Relaxed structures: F-43m GaP(100) on P42/nmc ZrO2(001)

4 cells of GaP(100) on 5 of ZrO2(001), with [011] along [120]; the film is strained by +4.6% and +4.6% in the plane and −4.3% along its normal. The learned potential PET-MAD placed the film on the substrate, for up to three pairs of terminations. DFT then relaxed up to 6 Å on each side of the interface, with the rest of the substrate held and the rest of the film rigid, and the same atoms of each slab alone.

The interface (28 Ga, 70 O, 28 P and 35 Zr atoms), relaxed in r2SCAN+rVV10:
161
Lattice="3.5958 7.1917 0 -7.1917 3.5958 0 0 0 50.4" pbc="T T F"
O -5.412 3.603 7.353
O -1.817 3.603 7.353
O 1.779 3.603 7.353
O -1.817 7.199 7.353
O 1.779 7.199 7.353
Zr -1.815 1.804 8.3
Zr -5.41 5.4 8.3
Zr -1.815 5.4 8.3
Zr 1.781 5.4 8.3
Zr -1.815 8.995 8.3
O -3.612 1.808 9.238
O -0.016 1.808 9.238
O -3.612 5.404 9.238
O -0.016 5.404 9.238
O -3.612 9 9.238
O -5.41 3.605 9.97
O -1.815 3.605 9.97
O 1.781 3.605 9.97
O -1.815 7.201 9.97
O 1.781 7.201 9.97
Zr -3.615 3.597 10.94
Zr -0.019 3.597 10.94
Zr -3.615 7.193 10.94
Zr -0.019 7.193 10.94
Zr 3.577 7.193 10.94
O -0.006 1.799 11.945
O -3.602 5.395 11.945
O -0.006 5.395 11.945
O -3.602 8.991 11.945
O -0.006 8.991 11.945
O -5.395 3.596 12.55
O -1.799 3.596 12.55
O 1.796 3.596 12.55
O -1.8 7.192 12.55
O 1.796 7.192 12.55
Zr -1.798 1.798 13.56
Zr -5.394 5.394 13.56
Zr -1.798 5.394 13.56
Zr 1.798 5.394 13.56
Zr -1.798 8.99 13.56
O -3.596 1.798 14.601
O 0 1.798 14.601
O -3.596 5.394 14.601
O 0 5.394 14.601
O -3.596 8.99 14.601
O -5.394 3.596 15.119
O -1.798 3.596 15.119
O 1.798 3.596 15.119
O -1.798 7.192 15.119
O 1.798 7.192 15.119
Zr 0 0 16.16
Zr -3.596 3.596 16.16
Zr 0 3.596 16.16
Zr -3.596 7.192 16.16
Zr 0 7.192 16.16
O -3.596 1.798 17.201
O 0 1.798 17.201
O -3.596 5.394 17.201
O 0 5.394 17.201
O -3.596 8.99 17.201
O -5.394 3.596 17.72
O -1.798 3.596 17.72
O 1.798 3.596 17.72
O -1.798 7.192 17.72
O 1.798 7.192 17.72
Zr -1.798 1.798 18.761
Zr -5.394 5.394 18.761
Zr -1.798 5.394 18.761
Zr 1.798 5.394 18.761
Zr -1.798 8.99 18.761
O -3.585 1.796 19.787
O -0.002 1.788 19.775
O -3.6 5.436 19.787
O -0.002 5.413 19.78
O -3.594 8.993 19.758
O -5.371 3.616 20.322
O -1.798 3.606 20.334
O 1.787 3.601 20.392
O -1.778 7.217 20.41
O 1.811 7.211 20.406
Zr -7.138 3.689 21.342
Zr -3.586 3.64 21.39
Zr -0.04 3.621 21.361
Zr -3.602 7.163 21.373
Zr 0.026 7.208 21.413
O 0.126 1.853 22.331
O -3.318 5.406 22.333
O -3.598 9.032 22.31
O -3.644 1.839 22.382
O 0.116 5.38 22.364
O -5.351 3.737 22.947
O -1.778 3.581 23.034
O -5.109 7.12 23.184
O -1.737 7.19 23.173
O 1.725 7.299 23.178
Zr -1.877 9.101 23.851
Zr -1.784 5.383 24.038
Zr 1.979 5.402 23.952
Zr -1.974 1.899 24.139
Zr -5.587 5.397 24.154
O -0.18 2.188 24.824
O -3.502 9.566 24.819
O 0.157 5.169 24.876
O -3.879 2.158 24.999
O -3.543 5.021 24.98
Ga -3.883 3.636 26.387
Ga 0.582 5.32 26.762
P -4.539 8.007 26.948
P -5.955 4.407 26.969
P -1.206 6.551 27.227
P -2.083 2.608 27.255
Ga -3.466 9.852 28.267
Ga -5.281 6.227 28.399
Ga 0.148 8.182 28.478
Ga -1.651 4.539 28.607
P 1.966 7.181 29.703
P -1.697 9.04 29.738
P 0.191 3.599 29.813
P -3.496 5.42 29.81
Ga -0.762 1.795 31.062
Ga -4.383 3.612 31.081
Ga 1.076 5.417 31.075
Ga -2.552 7.227 31.068
P -2.555 2.713 32.383
P -6.151 4.511 32.383
P -0.757 6.309 32.383
P -4.353 8.107 32.383
Ga -1.656 4.511 33.684
Ga -5.252 6.309 33.684
Ga 0.142 8.107 33.684
Ga -3.454 9.905 33.684
P 0.142 3.612 34.984
P -3.454 5.41 34.984
P 1.94 7.208 34.984
P -1.656 9.006 34.984
Ga -0.757 1.814 36.285
Ga -4.353 3.612 36.285
Ga 1.041 5.41 36.285
Ga -2.555 7.208 36.285
P -2.555 2.713 37.585
P -6.151 4.511 37.585
P -0.757 6.309 37.585
P -4.353 8.107 37.585
Ga -1.659 4.514 38.886
Ga -5.258 6.311 38.882
Ga 0.136 8.109 38.882
Ga -3.457 9.908 38.886
P 0.142 3.615 40.178
P -3.461 5.416 40.178
P 1.932 7.214 40.178
P -1.656 9.009 40.178
Ga -0.762 1.819 41.507
Ga -4.362 3.619 41.509
Ga 1.032 5.417 41.509
Ga -2.56 7.213 41.507
P -2.643 2.561 42.896
P -6.078 4.68 42.901
P -0.685 6.478 42.901
P -4.441 7.954 42.896
Ga -1.661 4.518 42.995
Ga -3.459 9.912 42.995

The strained slab of F-43m GaP(100) alone (28 Ga and 28 P atoms), relaxed in r2SCAN+rVV10:
56
Lattice="3.5958 7.1917 0 -7.1917 3.5958 0 0 0 30.24" pbc="T T F"
Ga -4.33 3.668 7.03
Ga 1.064 5.466 7.028
P -2.366 2.687 7.175
P -6.292 4.65 7.175
P -0.899 6.448 7.174
P -4.164 8.081 7.173
Ga -1.632 4.568 8.577
Ga -5.227 6.366 8.577
Ga 0.166 8.163 8.577
Ga -3.43 9.96 8.577
P 0.161 3.658 9.91
P -3.426 5.474 9.91
P 1.968 7.272 9.91
P -1.637 9.052 9.91
Ga -0.734 1.869 11.219
Ga -4.329 3.667 11.209
Ga 1.064 5.465 11.209
Ga -2.531 7.263 11.218
P -2.532 2.767 12.519
P -6.128 4.565 12.519
P -0.734 6.363 12.519
P -4.33 8.161 12.519
Ga -1.633 4.565 13.819
Ga -5.229 6.363 13.819
Ga 0.165 8.161 13.819
Ga -3.431 9.959 13.819
P 0.165 3.666 15.12
P -3.431 5.464 15.12
P 1.963 7.262 15.12
P -1.633 9.06 15.12
Ga -0.734 1.868 16.421
Ga -4.33 3.666 16.421
Ga 1.064 5.464 16.421
Ga -2.532 7.262 16.421
P -2.532 2.767 17.721
P -6.128 4.565 17.721
P -0.734 6.363 17.721
P -4.33 8.161 17.721
Ga -1.635 4.567 19.021
Ga -5.235 6.365 19.018
Ga 0.159 8.163 19.018
Ga -3.433 9.961 19.021
P 0.165 3.669 20.314
P -3.438 5.469 20.313
P 1.956 7.267 20.313
P -1.633 9.063 20.314
Ga -0.739 1.873 21.643
Ga -4.339 3.673 21.645
Ga 1.055 5.47 21.645
Ga -2.537 7.266 21.643
P -2.62 2.614 23.032
P -6.055 4.734 23.037
P -0.661 6.532 23.037
P -4.418 8.008 23.032
Ga -1.638 4.571 23.131
Ga -3.436 9.965 23.131

The interface (28 Ga, 70 O, 28 P and 35 Zr atoms), relaxed in r2SCAN+rVV10:
161
Lattice="3.5958 7.1917 0 -7.1917 3.5958 0 0 0 50.4" pbc="T T F"
O -5.412 3.603 6.821
O -1.817 3.603 6.821
O 1.779 3.603 6.821
O -1.817 7.199 6.821
O 1.779 7.199 6.821
Zr -1.815 1.804 7.769
Zr -5.41 5.4 7.769
Zr -1.815 5.4 7.769
Zr 1.781 5.4 7.769
Zr -1.815 8.995 7.769
O -3.612 1.808 8.706
O -0.016 1.808 8.706
O -3.612 5.404 8.706
O -0.016 5.404 8.706
O -3.612 9 8.706
O -5.41 3.605 9.438
O -1.815 3.605 9.438
O 1.781 3.605 9.438
O -1.815 7.201 9.438
O 1.781 7.201 9.438
Zr -3.615 3.597 10.409
Zr -0.019 3.597 10.409
Zr -3.615 7.193 10.409
Zr -0.019 7.193 10.409
Zr 3.577 7.193 10.409
O -0.006 1.799 11.414
O -3.602 5.395 11.414
O -0.006 5.395 11.414
O -3.602 8.991 11.414
O -0.006 8.991 11.414
O -5.395 3.596 12.019
O -1.799 3.596 12.019
O 1.796 3.596 12.019
O -1.8 7.192 12.019
O 1.796 7.192 12.019
Zr -1.798 1.798 13.028
Zr -5.394 5.394 13.028
Zr -1.798 5.394 13.028
Zr 1.798 5.394 13.028
Zr -1.798 8.99 13.028
O -3.596 1.798 14.069
O 0 1.798 14.069
O -3.596 5.394 14.069
O 0 5.394 14.069
O -3.596 8.99 14.069
O -5.394 3.596 14.588
O -1.798 3.596 14.588
O 1.798 3.596 14.588
O -1.798 7.192 14.588
O 1.798 7.192 14.588
Zr 0 0 15.629
Zr -3.596 3.596 15.629
Zr 0 3.596 15.629
Zr -3.596 7.192 15.629
Zr 0 7.192 15.629
O -3.596 1.798 16.67
O 0 1.798 16.67
O -3.596 5.394 16.67
O 0 5.394 16.67
O -3.596 8.99 16.67
O -5.394 3.596 17.188
O -1.798 3.596 17.188
O 1.798 3.596 17.188
O -1.798 7.192 17.188
O 1.798 7.192 17.188
Zr -1.798 1.798 18.229
Zr -5.394 5.394 18.229
Zr -1.798 5.394 18.229
Zr 1.798 5.394 18.229
Zr -1.798 8.99 18.229
O -3.597 5.403 19.25
O -3.598 8.932 19.234
O -3.583 1.819 19.271
O -0.007 1.804 19.279
O 0.005 5.423 19.272
O -5.399 3.603 19.763
O -1.777 3.604 19.843
O 1.777 3.591 19.83
O -1.774 7.209 19.758
O 1.819 7.207 19.832
Zr -3.619 3.58 20.807
Zr -3.587 7.232 20.805
Zr 0.002 7.199 20.795
Zr 0.04 0.138 20.87
Zr 0 3.598 20.886
O -3.475 5.362 21.8
O -3.586 9.078 21.793
O 0.199 1.871 21.896
O 0.058 5.427 21.891
O -0.059 8.985 21.865
O -5.356 3.612 22.346
O -1.838 7.169 22.307
O -1.736 3.562 22.543
O -5.149 7.24 22.501
O 1.789 7.341 22.523
Zr -5.073 5.373 23.3
Zr -1.944 8.943 23.344
Zr -1.578 5.46 23.431
Zr 1.908 5.52 23.442
Zr -2.227 1.892 23.582
O -3.595 9.06 24.407
O -3.891 2.645 24.461
O 0.243 4.885 24.451
O -3.382 5.366 24.5
O 0.8 1.767 24.714
P -1.149 7.323 25.285
P -0.538 2.247 25.535
Ga 2.151 7.32 26.133
Ga -2.948 6.22 26.199
Ga 0.318 4.255 26.3
Ga -0.996 9.365 26.342
P -6.483 3.273 27.365
P -4.828 7.027 27.377
P -2.819 1.503 27.682
P -1.328 5.16 27.665
Ga -5.641 5.102 28.706
Ga -3.804 8.741 28.767
Ga -0.287 6.954 28.901
Ga -2.017 3.302 28.964
P -0.181 2.4 30.149
P -3.87 4.241 30.137
P 1.564 6.015 30.116
P -2.083 7.832 30.172
Ga -1.144 0.627 31.452
Ga -4.739 2.425 31.452
Ga 0.654 4.222 31.452
Ga -2.941 6.02 31.452
P -2.942 1.526 32.753
P -6.537 3.324 32.753
P -1.144 5.121 32.753
P -4.739 6.919 32.753
Ga -2.043 3.323 34.053
Ga -5.638 5.121 34.053
Ga -0.245 6.919 34.053
Ga -3.84 8.717 34.053
P -0.245 2.424 35.354
P -3.84 4.222 35.354
P 1.553 6.02 35.354
P -2.043 7.818 35.354
Ga -1.144 0.627 36.654
Ga -4.739 2.425 36.654
Ga 0.654 4.222 36.654
Ga -2.941 6.02 36.654
P -6.537 3.324 37.933
P -1.143 5.122 37.933
P -2.941 1.529 37.967
P -4.739 6.923 37.967
Ga -5.655 5.097 39.244
Ga -0.261 6.894 39.244
Ga -2.031 3.356 39.252
Ga -3.829 8.749 39.252
P -0.246 2.419 40.57
P -3.849 4.224 40.569
P 1.545 6.022 40.569
P -2.044 7.813 40.57
Ga -1.616 0.855 41.771
Ga -4.288 2.191 41.765
Ga 1.106 3.989 41.765
Ga -3.414 6.249 41.771
P -2.918 1.6 43.429
P -4.716 6.993 43.429

The strained slab of F-43m GaP(100) alone (28 Ga and 28 P atoms), relaxed in r2SCAN+rVV10:
56
Lattice="3.5958 7.1917 0 -7.1917 3.5958 0 0 0 32" pbc="T T F"
P -0.328 2.487 6.613
P -2.128 7.882 6.614
Ga -0.829 1.088 8.255
Ga 0.491 3.727 8.256
Ga -2.627 6.481 8.255
Ga -1.307 9.12 8.257
P -2.877 1.497 9.46
P -6.46 3.321 9.459
P -1.066 5.119 9.46
P -4.675 6.891 9.46
Ga -2.005 3.325 10.775
Ga -5.563 5.104 10.799
Ga -0.169 6.902 10.799
Ga -3.803 8.718 10.775
P -0.192 2.417 12.089
P -3.78 4.21 12.102
P 1.614 6.008 12.102
P -1.99 7.811 12.089
Ga -1.087 0.616 13.399
Ga -4.682 2.414 13.399
Ga 0.711 4.212 13.399
Ga -2.884 6.01 13.399
P -2.884 1.515 14.7
P -6.48 3.313 14.7
P -1.086 5.111 14.7
P -4.682 6.909 14.7
Ga -1.986 3.313 16
Ga -5.581 5.111 16
Ga -0.187 6.909 16
Ga -3.783 8.707 16
P -0.188 2.414 17.301
P -3.783 4.212 17.301
P 1.61 6.01 17.301
P -1.986 7.808 17.301
Ga -1.087 0.616 18.602
Ga -4.682 2.414 18.602
Ga 0.711 4.212 18.602
Ga -2.884 6.01 18.602
P -2.884 1.518 19.915
P -6.48 3.314 19.88
P -1.086 5.111 19.88
P -4.682 6.912 19.915
Ga -1.974 3.345 21.199
Ga -5.598 5.086 21.191
Ga -0.204 6.884 21.191
Ga -3.772 8.739 21.199
P -0.189 2.409 22.517
P -3.792 4.213 22.516
P 1.602 6.011 22.516
P -1.987 7.802 22.517
Ga -1.559 0.844 23.718
Ga -4.231 2.181 23.712
Ga 1.163 3.979 23.712
Ga -3.357 6.238 23.718
P -2.861 1.589 25.376
P -4.659 6.983 25.376
